Relaxed structures from a DFT study of a vacancy of O at the 180° domain wall on (11-20) in wurtzite ZnO

They can include metastable forms and reference structures, such as a clean host or a free molecule. Learned potentials proposed many of the starting structures, and made any amorphous part.

The defect with the wall at one place (O119Zn120, charge +2), relaxed in r2SCAN+rVV10:
239
Lattice="10.3901 0 0 0 11.1751 0 -0.0021 2.7935 24.3539" pbc="T T T"
O 2.79 3.08 0.852
Zn 4.817 3.082 0.859
O 7.985 3.08 0.857
Zn 10.012 3.082 0.852
O 0.194 4.923 0.857
Zn 2.221 4.923 0.859
O 5.387 4.925 0.858
Zn 7.413 4.923 0.862
O 2.79 8.666 0.854
Zn 4.817 8.668 0.861
O 7.984 8.667 0.858
Zn 10.011 8.668 0.861
O 0.194 10.509 0.855
Zn 2.222 10.51 0.857
O 5.386 10.512 0.855
Zn 7.413 10.51 0.861
O 0.22 2.131 2.448
Zn 2.19 2.14 2.442
Zn 7.382 2.14 2.446
Zn 4.785 5.865 2.447
Zn 9.98 5.864 2.445
Zn 2.189 7.727 2.445
Zn 7.382 7.727 2.447
Zn 4.785 11.453 2.444
Zn 9.98 11.45 2.44
O 2.816 0.284 2.454
O 8.011 0.284 2.459
O 5.413 2.135 2.459
O 2.815 5.871 2.459
O 8.011 5.87 2.461
O 0.219 7.718 2.457
O 5.412 7.721 2.459
Zn 9.979 3.074 4.034
O 2.818 3.076 4.066
Zn 4.788 3.075 4.055
O 8.01 3.074 4.074
O 0.219 4.93 4.072
Zn 2.189 4.934 4.058
O 5.413 4.934 4.073
Zn 7.381 4.934 4.057
O 2.817 8.66 4.069
Zn 4.786 8.661 4.057
O 8.011 8.661 4.071
Zn 9.98 8.656 4.052
O 0.22 10.514 4.061
Zn 2.19 10.519 4.051
O 5.415 10.52 4.068
Zn 7.383 10.519 4.056
Zn 9.979 11.447 5.646
O 0.226 2.129 5.654
Zn 2.199 2.139 5.657
O 5.412 2.142 5.687
Zn 7.38 2.14 5.663
O 2.813 5.868 5.685
Zn 4.784 5.869 5.665
O 8.011 5.864 5.684
Zn 9.981 5.868 5.659
O 0.22 7.724 5.678
Zn 2.191 7.731 5.664
O 5.412 7.727 5.682
Zn 7.381 7.725 5.662
O 2.817 11.455 5.674
Zn 4.787 11.454 5.659
O 8.009 11.457 5.683
Zn 9.98 3.077 7.201
O 2.799 3.076 7.298
Zn 4.768 3.083 7.263
O 8.015 3.073 7.31
O 0.209 4.931 7.304
Zn 2.184 4.941 7.274
O 5.404 4.937 7.301
Zn 7.37 4.934 7.267
O 2.811 8.664 7.296
Zn 4.781 8.663 7.27
O 8.007 8.654 7.296
Zn 9.975 8.674 7.252
O 0.214 10.531 7.286
Zn 2.185 10.521 7.259
O 5.408 10.525 7.292
Zn 7.374 10.509 7.261
O 0.208 2.134 8.883
Zn 7.339 2.116 8.857
Zn 2.193 2.153 8.898
O 5.393 2.152 8.911
O 2.796 5.863 8.917
Zn 4.767 5.872 8.891
O 8.014 5.854 8.905
Zn 9.981 5.926 8.861
Zn 2.198 7.733 8.896
O 5.401 7.725 8.904
Zn 7.367 7.719 8.885
O 0.224 7.754 8.89
O 2.81 11.476 8.886
Zn 4.78 11.459 8.877
O 7.991 11.457 8.904
Zn 9.951 11.453 8.861
Zn 9.859 3.292 10.15
O 2.768 3.067 10.541
Zn 4.78 3.113 10.473
O 7.993 3.064 10.539
Zn 2.226 4.93 10.511
O 5.375 4.943 10.519
O 0.178 4.977 10.522
Zn 7.378 4.968 10.49
O 2.774 8.671 10.518
Zn 4.806 8.662 10.488
O 7.976 8.651 10.502
Zn 9.989 8.662 10.465
O 0.196 10.533 10.478
Zn 2.26 10.518 10.452
O 5.366 10.52 10.5
Zn 7.39 10.484 10.469
Zn 2.883 2.113 12.238
O 4.962 2.145 12.211
Zn 7.528 2.168 12.155
Zn 0.228 5.938 12.238
O 2.24 5.879 12.226
Zn 5.418 5.907 12.233
O 7.454 5.873 12.22
Zn 2.814 7.731 12.238
O 4.84 7.744 12.226
Zn 8.005 7.729 12.233
O 10.043 7.78 12.23
Zn 5.385 11.406 12.22
O 2.228 11.466 12.225
O 7.481 11.452 12.196
Zn 0.3 11.073 12.267
O 2.264 3.068 13.821
O 7.434 3.081 13.818
Zn 2.885 4.976 13.822
O 4.84 4.956 13.831
Zn 8.034 4.954 13.832
O 10.018 4.962 13.823
O 2.209 8.675 13.834
Zn 5.446 8.654 13.84
O 7.418 8.668 13.828
O 4.83 10.529 13.837
Zn 8.001 10.53 13.844
Zn 5.426 3.109 13.884
Zn 0.244 8.636 13.882
Zn 2.871 10.515 13.859
O 9.988 10.543 13.888
Zn 0.414 3.291 14.199
O 2.212 5.859 15.43
O 7.425 5.866 15.441
O 4.816 7.737 15.445
O 2.23 11.455 15.444
O 7.421 11.459 15.448
Zn 2.89 2.119 15.494
O 4.841 2.144 15.456
Zn 8.027 2.14 15.459
O 10.011 2.141 15.453
Zn 0.248 5.923 15.499
Zn 5.455 5.884 15.476
Zn 2.85 7.729 15.463
Zn 8.017 7.738 15.468
O 9.992 7.75 15.471
Zn 0.273 11.459 15.514
Zn 5.453 11.45 15.478
O 2.206 3.073 17.043
O 10.013 4.929 17.048
Zn 0.24 3.074 17.145
Zn 5.455 3.084 17.096
O 7.425 3.074 17.053
Zn 2.846 4.938 17.071
O 4.814 4.936 17.052
Zn 8.037 4.941 17.078
Zn 0.243 8.673 17.105
O 2.211 8.656 17.053
Zn 5.434 8.663 17.083
O 7.404 8.665 17.063
Zn 2.845 10.512 17.087
O 4.811 10.525 17.06
Zn 8.031 10.522 17.086
O 10.004 10.53 17.075
O 4.809 2.142 18.67
Zn 0.24 5.867 18.694
O 2.209 5.863 18.662
Zn 5.434 5.868 18.689
O 7.406 5.866 18.669
Zn 2.836 7.725 18.688
O 4.805 7.726 18.672
Zn 8.027 7.729 18.692
O 9.999 7.722 18.678
Zn 0.242 11.447 18.714
O 2.211 11.457 18.669
Zn 5.432 11.454 18.695
O 7.402 11.455 18.675
Zn 2.84 13.316 18.689
Zn 8.022 13.313 18.696
O 9.995 13.304 18.695
Zn 0.24 3.073 20.315
O 2.209 3.073 20.278
Zn 5.432 3.075 20.3
O 7.402 3.075 20.286
Zn 2.837 4.934 20.291
O 4.806 4.933 20.281
Zn 8.03 4.934 20.296
O 10.001 4.929 20.28
Zn 0.239 8.655 20.304
O 2.208 8.66 20.28
Zn 5.432 8.66 20.297
O 7.402 8.66 20.286
Zn 2.837 10.519 20.297
O 4.805 10.519 20.285
Zn 8.028 10.518 20.3
O 9.999 10.512 20.295
Zn 0.24 5.863 21.907
O 2.209 5.87 21.89
Zn 5.434 5.865 21.906
O 7.404 5.87 21.894
Zn 2.837 7.727 21.906
O 4.806 7.721 21.895
Zn 8.031 7.727 21.91
O 10.001 7.717 21.899
Zn 0.239 11.449 21.916
O 2.209 11.458 21.893
Zn 5.434 11.452 21.91
O 7.403 11.458 21.897
Zn 2.837 13.314 21.906
O 4.806 13.308 21.895
Zn 8.03 13.314 21.91
O 10 13.305 21.902
Zn 0.207 3.082 23.497
O 2.234 3.08 23.494
Zn 5.402 3.081 23.494
O 7.428 3.08 23.499
Zn 2.806 4.923 23.49
O 4.833 4.925 23.496
Zn 7.997 4.923 23.493
O 10.024 4.923 23.493
Zn 0.208 8.667 23.495
O 2.235 8.666 23.496
Zn 5.402 8.668 23.494
O 7.429 8.666 23.5
Zn 2.806 10.509 23.492
O 4.832 10.511 23.498
Zn 7.998 10.509 23.496
O 10.025 10.508 23.501

The defect with the wall at one place (O119Zn120, charge +2), relaxed in r2SCAN+rVV10:
239
Lattice="10.3901 0 0 0 11.1751 0 -0.0021 2.7935 24.3539" pbc="T T T"
O 2.793 3.08 0.858
Zn 4.819 3.082 0.862
O 7.987 3.08 0.862
Zn 10.014 3.082 0.858
O 0.196 4.923 0.862
Zn 2.223 4.923 0.864
O 5.389 4.925 0.862
Zn 7.415 4.923 0.867
O 2.792 8.667 0.859
Zn 4.819 8.668 0.865
O 7.986 8.667 0.864
Zn 10.014 8.668 0.864
O 0.196 10.509 0.859
Zn 2.224 10.51 0.862
O 5.388 10.512 0.859
Zn 7.414 10.51 0.866
Zn 2.191 2.14 2.446
Zn 9.982 5.863 2.449
Zn 2.191 7.727 2.448
Zn 4.787 11.452 2.448
Zn 9.981 11.45 2.443
O 2.818 0.284 2.461
O 8.012 0.283 2.465
O 0.221 2.13 2.454
O 5.415 2.134 2.462
Zn 7.384 2.14 2.45
O 2.817 5.87 2.463
Zn 4.787 5.865 2.451
O 8.012 5.87 2.468
O 0.221 7.717 2.46
O 5.415 7.721 2.464
Zn 7.384 7.727 2.452
Zn 9.981 3.074 4.041
O 2.82 3.075 4.071
Zn 4.789 3.074 4.056
O 8.013 3.073 4.079
O 0.221 4.929 4.077
Zn 2.191 4.934 4.061
O 5.415 4.933 4.077
Zn 7.384 4.934 4.066
O 2.819 8.66 4.072
Zn 4.789 8.66 4.061
O 8.014 8.66 4.079
Zn 9.983 8.655 4.054
O 0.223 10.512 4.063
Zn 2.193 10.518 4.057
O 5.416 10.519 4.073
Zn 7.384 10.519 4.061
Zn 9.979 11.447 5.644
O 0.226 2.128 5.662
Zn 2.199 2.138 5.66
O 5.413 2.142 5.687
Zn 7.381 2.142 5.668
O 2.816 5.866 5.689
Zn 4.787 5.868 5.668
O 8.013 5.863 5.696
Zn 9.982 5.866 5.663
O 0.223 7.722 5.681
Zn 2.195 7.729 5.666
O 5.416 7.726 5.687
Zn 7.385 7.724 5.67
O 2.819 11.455 5.682
Zn 4.789 11.454 5.663
O 8.01 11.457 5.689
Zn 9.981 3.074 7.212
O 2.797 3.074 7.304
Zn 4.767 3.084 7.261
O 8.016 3.073 7.314
O 0.209 4.928 7.31
Zn 2.185 4.94 7.279
O 5.408 4.936 7.306
Zn 7.376 4.937 7.286
O 2.818 8.665 7.295
Zn 4.788 8.662 7.275
O 8.011 8.656 7.305
Zn 9.978 8.672 7.253
O 0.218 10.53 7.283
Zn 2.19 10.522 7.271
O 5.411 10.525 7.298
Zn 7.377 10.512 7.27
Zn 9.949 11.459 8.844
O 0.212 2.141 8.905
Zn 2.196 2.14 8.897
O 5.38 2.144 8.902
Zn 7.332 2.118 8.863
O 2.797 5.866 8.916
Zn 4.767 5.884 8.882
O 8.01 5.859 8.927
Zn 9.975 5.922 8.858
Zn 2.205 7.738 8.89
O 5.407 7.736 8.913
Zn 7.373 7.728 8.896
O 0.23 7.75 8.887
Zn 4.768 11.45 8.88
O 2.801 11.459 8.909
O 7.992 11.455 8.914
Zn 9.807 3.291 10.158
O 2.787 3.081 10.539
Zn 4.796 3.108 10.473
O 7.958 3.069 10.536
O 0.204 4.961 10.535
Zn 2.189 4.954 10.525
O 5.382 4.955 10.526
Zn 7.336 4.976 10.535
Zn 9.978 8.636 10.476
O 2.803 8.667 10.529
Zn 4.776 8.653 10.518
O 8.013 8.675 10.524
O 0.234 10.543 10.47
Zn 2.222 10.529 10.514
O 5.391 10.528 10.52
Zn 7.35 10.515 10.498
O 5.262 2.145 12.145
Zn 7.34 2.114 12.12
O 2.768 5.873 12.137
Zn 4.803 5.907 12.124
O 7.981 5.88 12.13
Zn 9.994 5.939 12.119
Zn 2.217 7.728 12.125
O 5.383 7.743 12.132
Zn 7.408 7.732 12.12
O 0.179 7.781 12.127
Zn 9.922 11.073 12.09
Zn 4.837 11.407 12.138
O 7.995 11.465 12.132
Zn 2.691 2.167 12.201
O 2.741 11.452 12.162
O 2.227 3.064 13.816
O 7.455 3.068 13.816
O 4.846 4.943 13.838
Zn 7.995 4.931 13.847
O 10.044 4.977 13.835
O 7.448 8.671 13.839
Zn 5.442 3.113 13.884
Zn 2.844 4.967 13.868
Zn 0.233 8.662 13.893
O 2.245 8.651 13.855
Zn 5.415 8.662 13.87
Zn 2.832 10.484 13.889
O 4.856 10.52 13.857
Zn 7.962 10.518 13.906
O 10.026 10.533 13.879
Zn 0.361 3.291 14.205
O 4.828 2.152 15.445
O 7.425 5.864 15.44
Zn 2.882 2.116 15.5
O 10.013 2.134 15.474
Zn 8.029 2.153 15.459
Zn 0.241 5.926 15.496
O 2.208 5.854 15.452
Zn 5.454 5.872 15.466
Zn 2.855 7.719 15.473
O 4.821 7.725 15.454
Zn 8.024 7.733 15.462
O 9.998 7.755 15.467
Zn 0.271 11.453 15.496
O 2.231 11.457 15.453
Zn 5.441 11.459 15.48
O 7.412 11.476 15.471
O 2.207 3.073 17.047
Zn 5.453 3.083 17.093
O 7.422 3.077 17.059
Zn 2.852 4.934 17.091
O 4.817 4.937 17.056
Zn 8.037 4.941 17.083
O 10.012 4.931 17.053
Zn 0.246 8.674 17.106
O 2.214 8.654 17.061
Zn 5.441 8.664 17.088
O 7.41 8.664 17.061
Zn 2.847 10.509 17.096
O 4.813 10.525 17.065
Zn 8.036 10.521 17.098
O 10.007 10.531 17.071
Zn 0.241 3.078 17.156
O 4.809 2.142 18.669
Zn 0.24 5.869 18.697
O 2.21 5.865 18.673
Zn 5.437 5.869 18.692
O 7.409 5.869 18.672
Zn 2.84 7.726 18.696
O 4.809 7.728 18.675
Zn 8.03 7.731 18.694
O 10.002 7.725 18.68
Zn 0.243 11.447 18.712
O 2.212 11.457 18.674
Zn 5.434 11.454 18.699
O 7.404 11.456 18.683
Zn 2.841 13.315 18.694
Zn 8.022 13.315 18.7
O 9.995 13.304 18.703
Zn 0.242 3.075 20.322
O 2.211 3.074 20.282
Zn 5.433 3.075 20.301
O 7.402 3.076 20.291
Zn 2.84 4.934 20.3
O 4.808 4.934 20.284
Zn 8.031 4.935 20.3
O 10.002 4.931 20.285
Zn 0.24 8.656 20.307
O 2.21 8.661 20.287
Zn 5.435 8.661 20.301
O 7.404 8.66 20.29
Zn 2.838 10.52 20.302
O 4.806 10.52 20.289
Zn 8.031 10.519 20.307
O 10.001 10.514 20.296
Zn 0.241 5.864 21.911
O 2.21 5.871 21.896
Zn 5.436 5.866 21.91
O 7.406 5.871 21.898
Zn 2.839 7.728 21.912
O 4.808 7.722 21.899
Zn 8.032 7.728 21.914
O 10.002 7.719 21.902
Zn 0.241 11.45 21.918
O 2.21 11.459 21.898
Zn 5.435 11.453 21.914
O 7.405 11.459 21.903
Zn 2.839 13.315 21.911
O 4.808 13.309 21.897
Zn 8.031 13.316 21.914
O 10.001 13.305 21.907
Zn 0.209 3.082 23.501
O 2.236 3.08 23.499
Zn 5.404 3.081 23.497
O 7.43 3.08 23.504
Zn 2.808 4.923 23.495
O 4.835 4.925 23.499
Zn 7.999 4.924 23.498
O 10.026 4.923 23.498
Zn 0.209 8.668 23.5
O 2.236 8.667 23.501
Zn 5.405 8.668 23.498
O 7.432 8.666 23.505
Zn 2.808 10.51 23.497
O 4.834 10.512 23.502
Zn 8 10.51 23.501
O 10.027 10.509 23.505

The defect with the wall at one place (O119Zn120, charge +2), relaxed in r2SCAN+rVV10:
239
Lattice="10.3901 0 0 0 11.1751 0 -0.0021 2.7935 24.3539" pbc="T T T"
O 2.795 3.078 0.857
Zn 4.822 3.082 0.863
O 7.989 3.076 0.86
Zn 10.016 3.081 0.856
O 0.197 4.923 0.861
Zn 2.225 4.92 0.864
O 5.393 4.925 0.862
Zn 7.419 4.92 0.866
O 2.795 8.665 0.86
Zn 4.822 8.669 0.866
O 7.988 8.664 0.862
Zn 10.016 8.667 0.864
O 0.198 10.509 0.861
Zn 2.225 10.507 0.866
O 5.392 10.512 0.862
Zn 7.418 10.507 0.867
Zn 2.189 2.139 2.444
Zn 7.383 2.139 2.449
Zn 4.786 5.866 2.449
Zn 9.98 5.863 2.447
Zn 2.189 7.726 2.448
Zn 4.786 11.453 2.449
Zn 9.98 11.45 2.446
O 2.816 0.283 2.463
O 8.011 0.283 2.466
O 0.219 2.131 2.454
O 5.414 2.134 2.463
O 2.816 5.87 2.462
O 8.011 5.869 2.466
O 0.219 7.718 2.462
O 5.414 7.721 2.466
Zn 7.383 7.726 2.451
Zn 9.974 3.075 4.04
O 2.814 3.076 4.067
Zn 4.784 3.075 4.056
O 8.006 3.074 4.079
O 0.215 4.93 4.075
Zn 2.186 4.934 4.058
O 5.41 4.934 4.076
Zn 7.378 4.935 4.064
O 2.814 8.661 4.071
Zn 4.783 8.661 4.061
O 8.008 8.661 4.078
Zn 9.977 8.656 4.055
O 0.216 10.514 4.069
Zn 2.186 10.519 4.058
O 5.41 10.52 4.075
Zn 7.378 10.519 4.061
O 0.215 2.131 5.663
Zn 2.188 2.139 5.654
O 5.403 2.143 5.688
Zn 7.371 2.143 5.668
O 2.807 5.869 5.684
Zn 4.778 5.87 5.665
O 8.004 5.865 5.693
Zn 9.972 5.869 5.66
O 0.213 7.725 5.684
Zn 2.184 7.731 5.664
O 5.407 7.728 5.687
Zn 7.375 7.727 5.669
Zn 9.968 11.449 5.651
O 2.808 11.457 5.683
Zn 4.778 11.456 5.663
O 8 11.46 5.689
Zn 9.963 3.074 7.211
O 2.785 3.078 7.294
Zn 4.756 3.085 7.262
O 7.998 3.074 7.317
O 0.195 4.929 7.306
Zn 2.171 4.942 7.27
O 5.396 4.937 7.303
Zn 7.364 4.939 7.281
O 2.805 8.668 7.292
Zn 4.775 8.665 7.273
O 7.996 8.662 7.303
Zn 9.963 8.678 7.253
O 0.2 10.536 7.295
Zn 2.172 10.523 7.268
O 5.395 10.529 7.299
Zn 7.362 10.518 7.27
O 0.191 2.143 8.904
Zn 2.172 2.139 8.876
O 5.357 2.145 8.907
Zn 7.311 2.123 8.87
O 2.783 5.87 8.905
Zn 4.754 5.885 8.878
O 7.997 5.867 8.92
Zn 9.962 5.931 8.851
Zn 2.188 7.742 8.885
O 5.392 7.738 8.912
Zn 7.359 7.736 8.896
O 0.213 7.76 8.891
O 2.772 11.459 8.912
Zn 4.741 11.451 8.88
O 7.973 11.46 8.914
Zn 9.934 11.456 8.867
Zn 9.788 3.303 10.15
O 2.761 3.082 10.52
Zn 4.779 3.107 10.483
O 7.942 3.076 10.534
O 0.19 4.973 10.524
Zn 2.172 4.965 10.51
O 5.362 4.959 10.522
Zn 7.315 4.98 10.515
Zn 9.958 8.649 10.479
O 2.783 8.664 10.526
Zn 4.754 8.656 10.51
O 7.993 8.675 10.526
Zn 2.172 10.515 10.501
O 5.362 10.531 10.516
Zn 7.316 10.513 10.48
O 0.189 10.556 10.512
O 5.334 2.16 12.15
O 2.795 5.875 12.128
Zn 4.766 5.897 12.142
O 7.981 5.871 12.133
Zn 9.941 5.926 12.125
Zn 2.174 7.738 12.142
O 5.4 7.746 12.134
Zn 7.368 7.745 12.144
O 0.197 7.771 12.126
Zn 9.802 11.082 12.147
O 2.776 11.445 12.14
Zn 4.794 11.425 12.142
O 7.942 11.466 12.142
Zn 2.58 2.151 12.156
Zn 7.328 2.157 12.162
Zn 7.368 4.94 13.725
O 0.231 5.014 13.713
O 5.355 4.951 13.746
Zn 4.803 8.663 13.743
O 8.008 8.668 13.735
O 2.728 3.075 13.783
Zn 4.834 3.11 13.802
O 8.002 3.077 13.751
Zn 2.274 4.963 13.751
O 2.77 8.65 13.753
Zn 10.038 8.657 13.773
O 0.204 10.546 13.756
Zn 2.249 10.499 13.772
O 5.344 10.524 13.756
Zn 7.355 10.476 13.768
Zn 9.913 3.373 14.123
O 7.462 5.86 15.44
Zn 2.834 2.113 15.524
O 4.854 2.141 15.47
Zn 7.962 2.081 15.505
O 10.021 2.123 15.506
Zn 0.295 5.944 15.525
O 2.289 5.868 15.467
Zn 5.433 5.896 15.497
Zn 2.848 7.725 15.501
O 4.867 7.738 15.457
Zn 8.02 7.711 15.475
O 10.054 7.75 15.475
O 2.259 11.449 15.469
O 7.425 11.427 15.462
Zn 0.246 11.462 15.511
Zn 5.394 11.456 15.501
O 10.034 4.923 17.032
Zn 0.274 3.07 17.143
O 2.233 3.074 17.081
Zn 5.46 3.078 17.099
O 7.43 3.074 17.064
Zn 2.877 4.928 17.092
O 4.841 4.932 17.064
Zn 8.056 4.935 17.067
O 7.431 8.65 17.059
Zn 0.264 8.675 17.103
O 2.231 8.658 17.074
Zn 5.462 8.66 17.085
Zn 2.858 10.511 17.099
O 4.824 10.514 17.08
Zn 8.048 10.506 17.087
O 10.019 10.527 17.074
Zn 0.256 5.86 18.69
O 2.225 5.861 18.673
Zn 5.463 5.867 18.7
O 7.433 5.857 18.666
Zn 2.86 7.718 18.702
O 4.829 7.722 18.675
Zn 8.051 7.72 18.695
O 10.021 7.718 18.677
Zn 0.256 11.449 18.714
O 7.424 11.449 18.676
O 2.224 11.453 18.683
Zn 5.455 11.45 18.707
Zn 2.862 13.306 18.715
O 4.829 13.311 18.681
Zn 8.043 13.309 18.704
O 10.013 13.306 18.701
Zn 0.257 3.071 20.321
O 2.225 3.072 20.296
Zn 5.45 3.072 20.309
O 7.418 3.071 20.292
Zn 2.854 4.931 20.3
O 4.823 4.931 20.286
Zn 8.048 4.929 20.298
O 10.018 4.928 20.28
Zn 0.256 8.651 20.304
O 2.225 8.655 20.289
Zn 5.45 8.656 20.301
O 7.42 8.654 20.285
Zn 2.852 10.514 20.306
O 4.821 10.515 20.294
Zn 8.045 10.514 20.303
O 10.015 10.509 20.296
Zn 0.252 5.861 21.908
O 2.222 5.868 21.897
Zn 5.448 5.863 21.912
O 7.418 5.866 21.895
Zn 2.851 7.723 21.915
O 4.82 7.719 21.899
Zn 8.044 7.723 21.912
O 10.013 7.715 21.9
Zn 0.252 11.446 21.918
Zn 5.447 11.45 21.917
O 2.221 11.455 21.901
O 7.417 11.453 21.899
Zn 2.85 13.31 21.92
O 4.819 13.306 21.902
Zn 8.043 13.31 21.917
O 10.012 13.302 21.908
Zn 0.216 3.081 23.502
O 2.243 3.078 23.505
Zn 5.412 3.081 23.5
O 7.439 3.076 23.505
Zn 2.815 4.92 23.495
O 4.843 4.924 23.501
Zn 8.007 4.92 23.496
O 10.034 4.922 23.496
Zn 0.216 8.666 23.497
O 2.243 8.663 23.502
Zn 5.412 8.667 23.498
O 7.439 8.662 23.503
Zn 2.815 10.505 23.499
O 4.842 10.51 23.505
Zn 8.008 10.505 23.5
O 10.035 10.508 23.505

The defect with the wall at one place (O119Zn120, charge +2), relaxed in r2SCAN+rVV10:
239
Lattice="10.3901 0 0 0 11.1751 0 -0.0021 2.7935 24.3539" pbc="T T T"
O 2.8 3.077 0.858
Zn 4.827 3.085 0.862
O 7.994 3.076 0.86
Zn 10.021 3.083 0.856
O 0.202 4.925 0.861
Zn 2.23 4.92 0.864
O 5.397 4.927 0.862
Zn 7.424 4.92 0.866
O 2.8 8.664 0.86
Zn 4.827 8.671 0.865
O 7.993 8.663 0.862
Zn 10.021 8.668 0.864
O 0.202 10.511 0.86
Zn 2.229 10.506 0.864
O 5.397 10.514 0.861
Zn 7.424 10.507 0.865
Zn 2.191 2.138 2.442
Zn 7.385 2.138 2.448
Zn 4.788 5.866 2.448
Zn 9.982 5.863 2.447
Zn 2.19 7.725 2.447
Zn 7.385 7.725 2.45
Zn 4.787 11.453 2.447
Zn 9.982 11.45 2.444
O 2.818 0.282 2.463
O 8.012 0.282 2.466
O 0.221 2.131 2.455
O 5.416 2.134 2.463
O 2.818 5.869 2.464
O 8.013 5.868 2.468
O 0.221 7.718 2.463
O 5.416 7.722 2.466
Zn 9.973 3.074 4.039
O 2.813 3.075 4.068
Zn 4.782 3.075 4.054
O 8.005 3.073 4.079
O 0.213 4.929 4.078
Zn 2.184 4.933 4.058
O 5.408 4.934 4.077
Zn 7.377 4.934 4.064
O 2.812 8.659 4.072
Zn 4.781 8.66 4.06
O 8.006 8.659 4.079
Zn 9.975 8.655 4.055
O 0.214 10.513 4.069
Zn 2.184 10.517 4.056
O 5.409 10.52 4.074
Zn 7.377 10.518 4.059
O 0.21 2.128 5.664
Zn 2.183 2.137 5.651
O 5.399 2.142 5.686
Zn 7.367 2.142 5.666
O 2.802 5.867 5.687
Zn 4.773 5.868 5.665
O 7.999 5.864 5.696
Zn 9.968 5.866 5.662
O 0.207 7.722 5.685
Zn 2.179 7.729 5.663
O 5.402 7.726 5.688
Zn 7.371 7.725 5.668
Zn 9.964 11.446 5.65
O 2.804 11.454 5.684
Zn 4.774 11.454 5.661
O 7.995 11.458 5.69
Zn 9.956 3.07 7.211
O 2.777 3.075 7.293
Zn 4.747 3.083 7.258
O 7.991 3.072 7.316
O 0.187 4.926 7.311
Zn 2.162 4.94 7.271
O 5.388 4.935 7.304
Zn 7.356 4.938 7.283
O 2.797 8.666 7.293
Zn 4.768 8.663 7.273
O 7.988 8.659 7.305
Zn 9.956 8.673 7.255
O 0.193 10.532 7.295
Zn 2.164 10.52 7.267
O 5.387 10.526 7.299
Zn 7.354 10.515 7.268
O 0.179 2.136 8.906
Zn 2.16 2.136 8.872
O 5.348 2.142 8.903
Zn 7.301 2.12 8.866
O 2.771 5.867 8.908
Zn 4.742 5.883 8.878
O 7.984 5.863 8.925
Zn 9.949 5.924 8.858
Zn 2.176 7.738 8.884
O 5.381 7.736 8.912
Zn 7.348 7.733 8.896
O 0.201 7.753 8.893
Zn 4.731 11.448 8.878
Zn 9.923 11.447 8.868
O 2.762 11.456 8.912
O 7.963 11.457 8.914
Zn 9.775 3.297 10.151
O 2.748 3.084 10.513
Zn 4.767 3.108 10.474
O 7.927 3.077 10.532
O 0.173 4.967 10.536
Zn 2.156 4.967 10.515
O 5.345 4.96 10.528
Zn 7.3 4.984 10.526
Zn 4.738 8.649 10.512
Zn 9.946 8.632 10.487
O 2.766 8.658 10.528
O 7.98 8.674 10.529
O 0.177 10.542 10.512
Zn 2.16 10.512 10.501
O 5.348 10.525 10.514
Zn 7.302 10.511 10.481
Zn 2.598 2.144 12.144
Zn 7.294 2.15 12.142
O 5.304 2.156 12.143
O 2.759 5.867 12.143
Zn 4.729 5.897 12.14
O 7.962 5.874 12.14
Zn 9.922 5.908 12.143
Zn 2.15 7.736 12.142
O 5.375 7.747 12.139
Zn 7.341 7.746 12.138
O 0.173 7.761 12.139
Zn 9.78 11.064 12.139
O 2.761 11.436 12.143
Zn 4.778 11.412 12.139
O 7.926 11.463 12.141
O 0.189 4.969 13.748
O 7.996 8.67 13.747
O 2.773 3.088 13.772
Zn 4.787 3.114 13.816
O 7.949 3.075 13.752
Zn 2.172 4.964 13.778
O 5.367 4.963 13.751
Zn 7.321 4.979 13.764
Zn 9.962 8.64 13.797
O 2.786 8.657 13.751
Zn 4.757 8.654 13.772
O 0.197 10.544 13.76
Zn 2.179 10.507 13.791
O 5.368 10.526 13.762
Zn 7.321 10.504 13.81
Zn 9.792 3.307 14.168
O 8.006 5.862 15.347
O 0.211 2.137 15.371
Zn 2.251 2.118 15.397
O 5.353 2.144 15.377
Zn 7.359 2.088 15.386
O 2.778 5.866 15.371
Zn 4.809 5.905 15.382
Zn 10.029 5.951 15.407
Zn 2.249 7.724 15.385
O 5.39 7.74 15.358
Zn 7.414 7.709 15.364
O 0.216 7.766 15.376
O 2.772 11.446 15.37
O 7.986 11.449 15.358
Zn 4.799 11.465 15.382
Zn 10.005 11.471 15.389
O 2.282 3.071 17.083
Zn 5.433 3.101 17.123
O 7.463 3.07 17.059
Zn 2.845 4.923 17.111
O 4.868 4.942 17.071
Zn 8.031 4.917 17.095
O 10.067 4.921 17.054
Zn 0.259 8.695 17.128
O 2.278 8.661 17.085
Zn 5.438 8.679 17.104
O 7.466 8.655 17.064
Zn 2.843 10.504 17.121
O 4.866 10.524 17.077
Zn 8.033 10.496 17.11
O 10.059 10.531 17.079
Zn 0.281 3.091 17.162
Zn 0.271 5.866 18.688
O 2.239 5.867 18.681
Zn 5.474 5.871 18.693
O 7.445 5.864 18.67
Zn 2.877 7.72 18.701
O 4.846 7.725 18.678
Zn 8.065 7.724 18.687
O 10.036 7.721 18.677
Zn 0.274 11.453 18.706
O 2.242 11.459 18.687
Zn 5.471 11.453 18.697
O 7.44 11.456 18.677
Zn 2.883 13.307 18.71
O 4.848 13.312 18.686
Zn 8.06 13.314 18.687
O 10.031 13.308 18.693
Zn 0.271 3.075 20.32
O 2.239 3.072 20.292
Zn 5.47 3.077 20.313
O 7.438 3.071 20.285
Zn 2.871 4.93 20.306
O 4.839 4.934 20.285
Zn 8.065 4.93 20.301
O 10.033 4.931 20.281
Zn 0.271 8.656 20.307
O 2.239 8.657 20.29
Zn 5.468 8.662 20.305
O 7.437 8.657 20.283
Zn 2.87 10.514 20.31
O 4.838 10.52 20.289
Zn 8.063 10.516 20.305
O 10.032 10.514 20.292
Zn 0.264 5.864 21.909
O 2.234 5.869 21.898
Zn 5.46 5.867 21.912
O 7.429 5.868 21.894
Zn 2.862 7.724 21.916
O 4.832 7.723 21.898
Zn 8.056 7.725 21.912
O 10.026 7.718 21.899
Zn 0.264 11.449 21.917
O 2.234 11.456 21.901
Zn 5.459 11.453 21.915
O 7.429 11.455 21.898
Zn 2.862 13.312 21.918
O 4.832 13.309 21.901
Zn 8.055 13.312 21.913
O 10.025 13.305 21.903
Zn 0.225 3.083 23.5
O 2.252 3.077 23.504
Zn 5.421 3.084 23.5
O 7.448 3.075 23.502
Zn 2.824 4.919 23.496
O 4.852 4.927 23.501
Zn 8.015 4.919 23.495
O 10.043 4.925 23.497
Zn 0.225 8.668 23.498
O 2.252 8.663 23.503
Zn 5.421 8.671 23.498
O 7.449 8.662 23.502
Zn 2.824 10.505 23.499
O 4.851 10.514 23.503
Zn 8.017 10.506 23.498
O 10.044 10.511 23.503
